Relaxed crystal structures

SrRe2Ge2 (I4/mmm), relaxed in r2SCAN:
{"group": "I4/mmm", "cell": {"a": 4.103, "c": 11.432}, "sites": [["Sr", "2a", 0, 0, 0], ["Re", "4d", 0, 0.5, 0.25], ["Ge", "4e", 0, 0, 0.3779]]}

Li2SrGe2 (I4/mmm), relaxed in r2SCAN:
{"group": "I4/mmm", "cell": {"a": 4.378, "c": 11.403}, "sites": [["Sr", "2a", 0, 0, 0], ["Li", "4d", 0, 0.5, 0.25], ["Ge", "4e", 0, 0, 0.3949]]}

SrTi2Ge2 (I4/mmm), relaxed in r2SCAN:
{"group": "I4/mmm", "cell": {"a": 4.277, "c": 11.998}, "sites": [["Sr", "2a", 0, 0, 0], ["Ti", "4d", 0, 0.5, 0.25], ["Ge", "4e", 0, 0, 0.3765]]}

SrMo2Ge2 (I4/mmm), relaxed in r2SCAN:
{"group": "I4/mmm", "cell": {"a": 4.064, "c": 11.966}, "sites": [["Sr", "2a", 0, 0, 0], ["Mo", "4d", 0, 0.5, 0.25], ["Ge", "4e", 0, 0, 0.3855]]}
